Relaxed structures from a DFT study of these cases:
- the etch step (*Si)SiH(OH)2 + H(g) → *Si• + SiH2(OH)2(g) (H• breaking the last Si-Si back bond) on Si(111), with one H on each top Si atom
- the etch step H(g) → H (on the site's own Si), with the surface's Si-Si (the named bond) parted, which frees SiH2(OH)2 (the first reaction of H• near the Si-Si back bond of (*Si)SiH(OH)2) on Si(111), with one H on each top Si atom

They can include metastable forms and reference structures, such as a clean host or a free molecule. Learned potentials proposed many of the starting structures, and made any amorphous part.

A slab (21 H, 2 O and 55 Si atoms, net moment 1 μB), relaxed in r2SCAN+rVV10 with the first 27 atoms held:
78
Lattice="11.531 0 0 -5.7655 9.9861 0 0 0 27.5" pbc="T T F"
H 1.922 1.11 6
H 5.765 1.11 6
H 9.609 1.11 6
H 0 4.438 6
H 3.844 4.438 6
H 7.687 4.438 6
H -1.922 7.767 6
H 1.922 7.767 6
H 5.766 7.767 6
Si 1.922 1.11 7.496
Si 5.765 1.11 7.496
Si 9.609 1.11 7.496
Si 0 4.438 7.496
Si 3.844 4.438 7.496
Si 7.687 4.438 7.496
Si -1.922 7.767 7.496
Si 1.922 7.767 7.496
Si 5.766 7.767 7.496
Si 0 0 8.28
Si 3.844 0 8.28
Si 7.687 0 8.28
Si -1.922 3.329 8.28
Si 1.922 3.329 8.28
Si 5.766 3.329 8.28
Si -3.844 6.657 8.28
Si 0 6.657 8.28
Si 3.844 6.657 8.28
Si 7.688 0 10.63
Si 11.53 0 10.631
Si -1.921 3.328 10.631
Si 1.92 3.329 10.631
Si 5.766 3.331 10.63
Si -3.842 6.658 10.626
Si 0 6.656 10.628
Si 3.844 6.657 10.631
Si -1.923 9.984 10.627
Si 0 2.218 11.421
Si 3.844 2.216 11.409
Si 7.687 2.219 11.418
Si -1.922 5.547 11.416
Si 1.921 5.549 11.418
Si 5.77 5.55 11.416
Si -3.844 8.875 11.414
Si 0 8.876 11.412
Si 3.844 8.875 11.42
Si -0.001 2.219 13.775
Si 3.835 2.22 13.758
Si 7.691 2.222 13.771
Si -1.923 5.546 13.767
Si 1.916 5.548 13.769
Si 5.767 5.549 13.767
Si -3.847 8.873 13.764
Si 0 8.867 13.763
Si 3.842 8.873 13.774
Si 1.921 1.104 14.532
Si 5.763 1.106 14.509
Si 9.609 1.106 14.535
Si -0.002 4.437 14.538
Si 3.84 4.438 14.521
Si 7.686 4.44 14.535
Si -1.925 7.765 14.527
Si 1.921 7.766 14.54
Si 5.765 7.765 14.536
H 1.929 1.095 16.028
H 5.762 1.087 16.012
H 9.606 1.108 16.031
H -0.01 4.442 16.033
H 7.69 4.44 16.03
H -1.922 7.769 16.023
H 1.909 7.772 16.033
H 5.777 7.769 16.031
Si 3.704 4.263 16.878
H 5.205 2.619 17.286
O 3.684 5.768 17.536
O 5.007 3.519 17.564
H 4.185 5.896 18.346
H 1.347 2.773 18.634
H 0.974 2.534 19.232

A molecule (4 H, 2 O and 1 Si atoms), relaxed in r2SCAN+rVV10:
7
pbc="F F F"
Si -0.32 0.054 0.287
H -1.754 -0.044 -0.054
O 0.282 -1.413 -0.127
H 1.187 -1.614 0.116
O 0.401 1.302 -0.494
H 0.292 1.36 -1.444
H -0.089 0.354 1.716

A molecule (4 H, 2 O and 1 Si atoms), relaxed in r2SCAN+rVV10:
7
pbc="F F F"
Si 0.13 0.137 0.386
H 0.965 1.003 1.231
O 1.181 -0.764 -0.49
H 0.874 -1.582 -0.882
O -0.79 1.152 -0.512
H -1.601 0.821 -0.897
H -0.759 -0.766 1.164

A slab (21 H, 2 O and 55 Si atoms, net moment 1 μB), relaxed in r2SCAN+rVV10 with the first 27 atoms held:
78
Lattice="11.531 0 0 -5.7655 9.9861 0 0 0 27.5" pbc="T T F"
H 1.922 1.11 6
H 5.765 1.11 6
H 9.609 1.11 6
H 0 4.438 6
H 3.844 4.438 6
H 7.687 4.438 6
H -1.922 7.767 6
H 1.922 7.767 6
H 5.766 7.767 6
Si 1.922 1.11 7.496
Si 5.765 1.11 7.496
Si 9.609 1.11 7.496
Si 0 4.438 7.496
Si 3.844 4.438 7.496
Si 7.687 4.438 7.496
Si -1.922 7.767 7.496
Si 1.922 7.767 7.496
Si 5.766 7.767 7.496
Si 0 0 8.28
Si 3.844 0 8.28
Si 7.687 0 8.28
Si -1.922 3.329 8.28
Si 1.922 3.329 8.28
Si 5.766 3.329 8.28
Si -3.844 6.657 8.28
Si 0 6.657 8.28
Si 3.844 6.657 8.28
Si -0.001 0.001 10.63
Si 3.844 0 10.627
Si 7.687 0.002 10.63
Si 1.924 3.328 10.631
Si 5.766 3.327 10.631
Si 9.608 3.327 10.63
Si -3.843 6.657 10.629
Si 0 6.656 10.626
Si 3.844 6.657 10.631
Si 0.002 2.22 11.417
Si 3.846 2.216 11.42
Si 7.687 2.22 11.424
Si -1.92 5.547 11.412
Si 1.921 5.549 11.415
Si 5.768 5.548 11.416
Si -3.843 8.877 11.414
Si 0 8.874 11.408
Si 3.844 8.877 11.418
Si 0.003 2.221 13.768
Si 3.85 2.215 13.773
Si 7.685 2.219 13.778
Si -1.923 5.546 13.761
Si 1.923 5.55 13.766
Si 5.766 5.538 13.769
Si -3.836 8.879 13.766
Si 0.001 8.877 13.755
Si 3.837 8.88 13.772
Si 1.924 1.111 14.533
Si 5.769 1.099 14.54
Si 9.612 1.114 14.532
Si 0.001 4.441 14.529
Si 3.838 4.433 14.537
Si 7.692 4.439 14.54
Si -1.915 7.764 14.524
Si 1.916 7.768 14.533
Si 5.767 7.767 14.509
H 1.922 1.106 16.029
H 5.772 1.061 16.031
H 9.619 1.118 16.028
H -0.006 4.442 16.025
H 7.709 4.456 16.033
H -1.914 7.766 16.02
H 1.904 7.777 16.027
H 5.784 7.779 16.013
Si 3.856 4.492 16.88
H 4.582 6.62 17.07
O 5.142 3.56 17.299
H 2.604 3.957 17.502
O 3.933 6.025 17.457
H 5.25 3.351 18.231
H 2.979 3.782 19.25
